Relaxed structures: amorphous Ga62Zn38 oxide

A learned potential made each cell by melting and quenching, and DFT then relaxed it at 0 K.

A cell of the glass, with its volume free (Ga26O55Zn16), relaxed in r2SCAN+rVV10:
97
Lattice="10.6439 0 0 0 10.6439 0 0 0 10.6439" pbc="T T T"
Ga 4.076 9.098 0.127
Ga 1.827 0.939 0.197
Ga 5.709 3.641 0.186
Zn 0.004 3.19 0.489
Zn 9.277 7.451 0.599
O 9.114 5.51 0.824
O 3.859 7.458 0.869
O 8.456 9.116 0.958
O 2.912 10.299 0.983
Ga 9.658 10.458 1.227
O 1.821 5.203 1.292
O 1.384 2.223 1.403
O 8.544 1.241 1.532
Zn 5.108 6.191 1.581
O 0.373 7.645 1.592
Ga 6.718 8.97 1.605
Zn 2.222 7.151 1.692
O 6.51 3.365 1.827
Zn 8.231 4.048 1.804
O 6.669 7.181 2.117
O 4.024 2.278 2.173
Zn 10.589 5.63 2.213
Zn 2.532 3.624 2.329
Ga 3.802 0.468 2.366
O 5.165 9.835 2.396
O 9.959 3.719 2.494
O 10.496 10.112 2.809
O 4.615 4.948 2.991
Zn 7.731 0.822 3.153
Ga 5.313 2.944 3.39
Ga 0.182 8.295 3.385
O 7.422 9.44 3.589
O 9.658 6.817 3.724
O 2.052 7.549 3.768
Zn 7.813 7.467 3.784
O 1.502 4.522 3.873
O 3.118 0.021 4.028
O 6.065 1.254 4.061
Ga 0.043 3.388 4.151
Ga 5.74 10.051 4.2
Ga 10.352 0.351 4.458
O 0.879 1.78 4.505
O 6.475 3.864 4.639
Ga 5.424 5.462 4.564
O 8.81 1.342 4.696
O 3.854 2.821 4.848
Ga 2.074 5.985 4.834
Zn 2.913 8.966 4.976
Ga 2.632 1.462 5.063
O 0.318 9.349 5.065
O 6.558 6.743 5.211
O 9.366 3.941 5.318
Ga 7.847 2.827 5.407
O 4.873 9.054 5.459
O 3.783 5.612 5.557
Zn 9.49 5.769 5.746
O 0.805 6.298 6.15
Ga 3.603 3.899 6.329
O 9.16 7.526 6.313
Ga 5.82 7.864 6.507
Ga 0.366 8.195 6.525
O 2.247 8.424 6.717
O 2.476 1.027 6.796
O 1.876 3.729 6.892
O 7.523 2.556 7.188
O 6.996 8.762 7.63
O 4.84 3.716 7.663
O 5.433 0.466 7.831
O 4.803 6.956 7.76
O 10.533 1.604 7.882
Zn 0.806 5.137 7.869
Ga 5.908 2.246 8.033
O 9.506 4.929 7.999
Ga 8.657 8.006 7.98
Zn 3.522 0.073 8.058
Ga 1.639 2.287 8.072
Zn 9.223 3.005 8.069
Ga 3.077 7.581 8.123
O 10.239 9.075 8.055
Zn 5.279 5.389 8.706
Ga 9.987 0.097 8.759
O 2.147 6.219 8.91
Ga 6.55 10.068 8.888
O 3.395 9.106 9.083
O 8.186 0.246 9.188
O 2.688 1.389 9.323
O 1.21 3.711 9.496
O 8.563 7.069 9.481
Ga 8.589 5.172 9.657
O 6.755 4.842 9.774
O 6.006 2.1 9.896
O 9.003 3.213 10.104
Ga 2.434 4.909 10.214
O 0.158 0.128 10.452
Zn 7.811 1.709 10.482
O 4.273 4.769 10.497
O 5.891 9.444 10.52

A cell of the glass, with its volume free (Ga26O55Zn16), relaxed in r2SCAN+rVV10:
97
Lattice="10.6008 0 0 0 10.6008 0 0 0 10.6008" pbc="T T T"
O 4.482 3.92 0.011
Ga 4.013 2.114 0.144
O 3.45 0.334 0.156
O 2.113 2.633 0.342
Zn 9.005 10.363 0.281
O 1.209 5.755 0.531
O 10.544 0.86 0.603
O 2.074 8.386 0.617
O 7.746 2.634 0.728
Zn 6.367 4.085 0.711
Zn 3.716 7.193 0.823
O 9.144 6.756 1.1
Ga 0.466 7.378 1.172
O 7.173 10.254 1.209
Zn 2.636 4.429 1.279
Ga 3.039 9.771 1.462
Zn 9.463 3.475 1.646
Ga 6.835 1.394 1.765
Ga 1.199 1.618 1.821
O 5.077 2.006 1.769
O 4.466 8.755 1.897
O 3.749 5.785 2.164
O 6.569 7.227 2.212
Ga 6.231 9.027 2.329
O 6.747 4.735 2.478
Ga 8.129 6.082 2.476
O 1.829 10.576 2.591
O 2.458 2.914 2.818
O 9.56 4.916 2.89
Ga 5.365 5.92 2.949
O 10.433 2.279 2.988
O 0.53 7.676 2.969
O 7.513 1.758 3.446
Ga 4.103 2.3 3.388
Ga 0.729 9.401 3.587
O 9.592 10.032 3.576
Ga 9.272 1.2 3.953
O 6.743 9.592 4.014
O 4.275 0.648 4.124
Zn 10.413 6.149 4.061
O 8.375 6.888 4.281
Zn 1.329 3.058 4.452
O 4.999 3.448 4.536
Zn 8.44 8.846 4.615
Ga 6.669 2.669 4.841
O 5.541 6.018 4.827
O 1.485 1.284 5.185
O 1.523 9.283 5.204
Ga 2.885 0.025 5.282
Ga 7.339 5.728 5.288
Ga 5.67 10.306 5.342
O 7.816 3.968 5.424
O 2.563 4.46 5.443
O 8.861 1.365 5.733
O 4.149 9.339 5.72
O 0.043 3.744 5.815
Ga 4.268 4.989 5.829
O 0.331 6.51 5.829
O 6.125 1.425 6.155
Ga 1.15 5.037 6.473
Zn 0.612 8.264 6.528
Ga 9.19 2.99 6.581
O 9.293 9.007 6.57
O 6.517 9.279 6.817
O 3.396 1.101 7.043
O 7.473 6.351 7.022
O 3.896 6.474 7.023
Zn 1.279 1.321 7.052
Zn 4.694 8.237 7.153
Ga 4.898 2.164 7.348
Ga 7.837 8.144 7.342
Zn 9.057 0.243 7.366
O 4.878 4.032 7.436
O 10.245 1.852 7.937
O 8.108 3.455 8.018
O 1.514 8.037 8.204
O 1.519 5.061 8.311
Ga 7.899 5.197 8.424
Ga 2.619 6.644 8.38
O 1.654 0.278 8.749
Ga 3.54 0.137 8.799
O 4.638 9.283 8.813
O 9.454 6.066 9.006
Zn 6.416 10.023 8.993
O 8.12 0.393 9.117
O 4.947 1.553 9.117
Ga 4.868 4.965 9.102
O 7.488 8.234 9.154
Zn 8.543 2.309 9.532
Zn 1.152 9.272 9.637
Zn 0.688 1.858 9.694
Ga 0.262 5.022 9.731
O 6.609 5.26 9.702
O 3.866 6.401 9.683
Ga 8.795 7.47 10.092
O 10.072 3.494 10.326
O 10.121 8.716 10.516

A cell of the glass, with its volume free (Ga26O55Zn16), relaxed in r2SCAN+rVV10:
97
Lattice="10.6085 0 0 0 10.6085 0 0 0 10.6085" pbc="T T T"
O 5.855 1.494 0.193
Zn 0.514 3.738 0.415
Ga 4.801 8.01 0.481
O 1.774 5.151 0.592
O 2.904 1.23 0.713
Ga 4.352 2.476 0.766
Ga 1.875 6.992 0.753
Ga 9.184 0.986 0.917
Ga 7.676 6.541 0.894
Ga 10.066 8.868 0.937
O 4.504 4.268 0.982
O 8.128 4.714 1.084
O 5.932 6.781 1.297
Ga 3.3 10.066 1.284
O 10.258 2.469 1.613
O 3.175 8.03 1.615
O 5.111 9.679 1.635
Ga 6.073 0.583 1.836
O 8.819 7.659 1.827
O 0.693 7.867 2.015
O 10.252 10.422 2.01
O 7.821 0.734 2.188
Zn 5.043 5.384 2.335
O 4.846 1.794 2.602
Zn 9.21 3.851 2.551
Zn 0.832 1.198 2.75
O 0.033 5.205 2.819
O 2.45 10.465 2.945
Ga 10.045 7.002 3.236
O 3.35 5.717 3.354
Zn 2.149 8.527 3.406
Ga 3.467 1.285 3.702
Ga 1.618 5.402 3.746
Zn 8.621 10.421 3.677
O 2.055 2.482 3.754
O 8.158 3.599 4.114
O 5.882 5.881 4.056
O 1.063 7.136 4.406
O 3.812 8.44 4.511
O 8.864 6.404 4.635
Ga 4.316 6.707 4.622
O 10.453 1.319 4.705
Ga 7.419 5.174 4.673
O 9.61 9.128 4.731
O 7.563 0.62 5.148
Ga 0.974 2.736 5.331
O 4.05 0.725 5.374
Zn 8.629 2.191 5.414
O 1.466 4.596 5.393
Ga 10.566 10.374 5.777
O 1.638 9.64 5.85
Zn 8.846 7.855 5.986
Ga 3.525 9.542 5.978
O 3.691 6.118 6.236
Zn 9.654 5.175 6.254
Zn 1.237 7.632 6.261
Zn 6.577 10.209 6.338
O 10.083 3.308 6.521
O 7.556 5.022 6.517
Ga 2.978 4.425 6.553
O 4.74 3.526 6.683
O 2.224 2.606 6.764
Ga 3.936 1.836 6.855
O 5.056 9.212 6.932
O 10.252 6.84 7.112
O 9.662 0.196 7.319
O 7.7 8.455 7.37
Ga 6.105 4.514 7.497
O 2.55 8.097 7.684
Zn 0.703 3.899 8.11
Ga 3.643 6.656 8.098
O 6.78 0.449 8.223
O 5.494 6.132 8.168
O 3.765 0.748 8.264
O 2.422 5.077 8.25
Zn 8.4 9.873 8.541
Ga 6.783 7.402 8.586
Zn 10.316 1.197 8.787
Zn 5.034 9.98 8.8
O 6.885 3.645 8.938
Zn 10.028 6.675 9.04
Ga 1.929 9.039 9.142
O 1.232 0.062 9.229
Ga 6.906 1.827 9.361
O 10.053 4.737 9.418
Ga 2.493 1.484 9.483
O 0.926 2.555 9.47
O 3.67 3.033 9.59
O 8.098 6.572 9.647
O 6.008 8.577 9.739
O 8.676 2.116 10.005
Ga 8.402 4.135 9.952
O 3.599 6.661 10.021
O 0.672 7.884 10.056
O 3.485 9.365 10.11
Ga 3.31 4.759 10.174
O 9.134 10.009 10.326

A cell of the glass, with its volume free (Ga26O55Zn16), relaxed in r2SCAN+rVV10:
97
Lattice="10.4682 0 0 0 10.4682 0 0 0 10.4682" pbc="T T T"
Ga 4.171 8.7 0.022
O 5.996 8.655 0.143
Ga 7.337 10.355 0.087
O 8.117 6.263 0.193
O 4.225 2.03 0.424
O 0.253 9.195 0.369
O 7.187 3.591 0.483
O 4.832 5.695 0.538
O 8.872 0.932 0.888
Ga 8.771 2.776 0.956
O 8.314 8.916 0.985
O 3.247 9.69 1.245
O 1.783 4.014 1.344
Ga 0.903 5.658 1.496
Zn 1.715 8.585 1.6
O 6.387 0.243 1.897
O 2.272 6.775 1.943
Ga 9.659 9.96 1.895
Zn 4.372 0.651 1.955
Zn 7.952 5.859 2.119
Ga 4.039 6.166 2.144
Zn 6.582 8.609 2.212
O 9.859 5.417 2.499
O 8.741 2.824 2.807
O 4.889 7.697 2.774
Ga 2.583 3.37 2.881
Ga 7.516 1.286 3.018
O 3.107 1.668 3.038
O 0.462 9.197 3.048
O 3.796 4.725 3.275
O 7.924 7.631 3.295
O 6.773 5.106 3.441
O 8.841 0.162 3.589
Ga 9.802 4.096 3.781
O 6.287 2.118 4.063
O 1.1 3.62 4.102
Zn 2.06 10.057 4.102
Zn 9.642 8.034 4.162
O 4.103 10.113 4.242
Zn 4.494 1.503 4.524
Ga 4.193 8.306 4.486
Ga 6.957 3.731 4.641
O 2.373 8.067 4.609
Zn 7.017 6.623 4.652
Zn 4.323 5.136 5.089
O 8.707 4.073 5.248
O 10.328 6.512 5.17
Ga 9.623 0.336 5.306
O 1.009 0.645 5.33
O 5.154 6.949 5.319
O 3.495 2.791 5.605
Ga 1.581 6.851 5.682
Ga 1.868 3.665 5.8
O 9.257 9.093 5.903
O 5.715 4.115 6.03
O 2.588 5.333 6.028
O 8.784 1.489 6.453
O 7.361 6.497 6.571
Zn 9.265 6.538 6.804
O 4.058 8.683 6.848
O 5.882 1.434 6.897
Zn 9.48 3.372 6.933
Ga 1.668 1.107 7.027
Ga 5.69 7.561 7.043
O 0.895 2.817 7.101
Ga 4.634 2.801 7.127
O 1.44 7.315 7.503
O 6.625 9.095 7.47
Zn 5.047 10.297 7.513
Zn 6.651 4.883 7.563
Ga 8.454 9.143 7.565
Ga 7.524 1.534 7.876
O 3.29 1.623 7.863
O 9.97 5.124 7.958
O 1.334 10.044 8.002
O 7.835 3.428 8.143
Ga 2.643 8.651 8.082
O 5.473 6.316 8.434
O 9.167 7.761 8.51
O 4.935 3.798 8.746
Ga 0.951 6.008 8.699
O 8.657 0.088 8.803
O 3.877 9.931 9.121
O 2.237 4.709 9.164
Ga 3.957 5.526 9.361
Zn 0.096 0.115 9.463
O 6.481 1.179 9.499
Zn 8.656 4.75 9.476
O 3.203 7.41 9.515
Ga 3.207 1.085 9.675
O 1.442 1.527 10.014
Ga 1.324 3.337 10.135
Ga 5.748 2.797 10.16
Zn 6.346 6.773 10.188
O 9.983 3.602 10.35
Ga 9.396 7.763 10.335
O 0.333 6.471 10.397
